Crystal record: NaAuI3 (C2/m)

The starting structure is a guess, made by putting other elements into another crystal's structure, and relaxing or resizing it with learned potentials.

We optimised the atoms and lattice with plane-wave r2SCAN in VASP, keeping the symmetry. For comparison we relaxed it with the hybrid HSE06 (VASP) and PBEsol (Quantum ESPRESSO).

Computing times, on virtual CPUs of a shared Intel Xeon server
Method | k-points | One run
r2SCAN (VASP) | 4×4×3 | not given
r2SCAN (GPAW) | 4×4×3 | 13 min on 8 CPUs
PBEsol (Quantum ESPRESSO) | 4×4×3 | not given
TPSS (VASP) | 4×4×3 | not given
mBEEF (VASP) | 4×4×3 | not given
HSE06 (VASP) | 2×2×2 | not given
One run is the wall time to compute the 10-atom cell from scratch, at fixed geometry with those k-points, plus any analysis of its bands, orbitals and charges, which differs between methods. Semilocal runs correct the energies, forces and stresses of HSE06 (VASP) for a coarse k-mesh, and a single run's time leaves them out.

Spin-orbit coupling is left out of the properties listed below, though the crystal holds I. The formation energy's elemental references include the I2 molecule. The HSE06 k-mesh is coarse, which can put its gap about 0.05 eV off.

Band gap (eV): r2SCAN gives 0.63, HSE06 gives 1.27, PBEsol gives 0.39
Formation energy (eV/atom): r2SCAN gives −0.757, HSE06 gives −0.670, PBEsol gives −0.689
Volume per atom (Å³): r2SCAN gives 37.32, HSE06 gives 39.45, PBEsol gives 34.84
Harmonic-mean electron mass (m_e): r2SCAN gives 0.384
Harmonic-mean hole mass (m_e): PBEsol gives 0.26

In r2SCAN the gap is direct; the valence edge is mainly I p and Au d; the conduction edge is mainly I p and Au d.

At 0 K, the machine-learned potential PET-MAD-S 1.6+D3(BJ) finds a vibration that is very soft or unstable.

The crystal is monoclinic (C2/m). Its primitive cell in extended XYZ format, in Å:
10
Lattice="6.0556 -4.1423 -0.0142 6.0556 4.1423 -0.0142 -2.8314 0 7.445" pbc="T T T"
Na 0.527 0 4.916
Na 8.753 0 2.501
I 2.558 0 0.514
I 6.722 0 6.903
I 5.98 -1.9 2.38
I 3.3 1.9 5.036
I 3.3 -1.9 5.036
I 5.98 1.9 2.38
Au 0 0 0
Au 4.64 0 3.708

Na has 5 I at 3.15 to 3.43 Å.